Relaxed crystal structures

Cu3TaSe2S2 (F-43m), relaxed in r2SCAN:
{"group": "F-43m", "cell": {"a": 11.158}, "sites": [["Ta", "4a", 0, 0, 0], ["Ta", "4b", 0.5, 0.5, 0.5], ["Cu", "24f", 0.2469, 0, 0], ["S", "16e", 0.1192, 0.1192, 0.1192], ["Se", "16e", 0.6263, 0.6263, 0.6263]]}

Cu3TaSe2S2 (Pmn21), relaxed in r2SCAN:
{"group": "Pmn2_1", "cell": {"a": 7.659, "b": 6.622, "c": 6.377}, "sites": [["Ta", "2a", 0, 0.8397, 0.5], ["Cu", "2a", 0, 0.1473, 0.0107], ["Cu", "4b", 0.2492, 0.3094, 0.4892], ["S", "2a", 0, 0.833, 0.8609], ["S", "2a", 0, 0.1628, 0.367], ["Se", "4b", 0.2459, 0.3387, 0.8684]]}
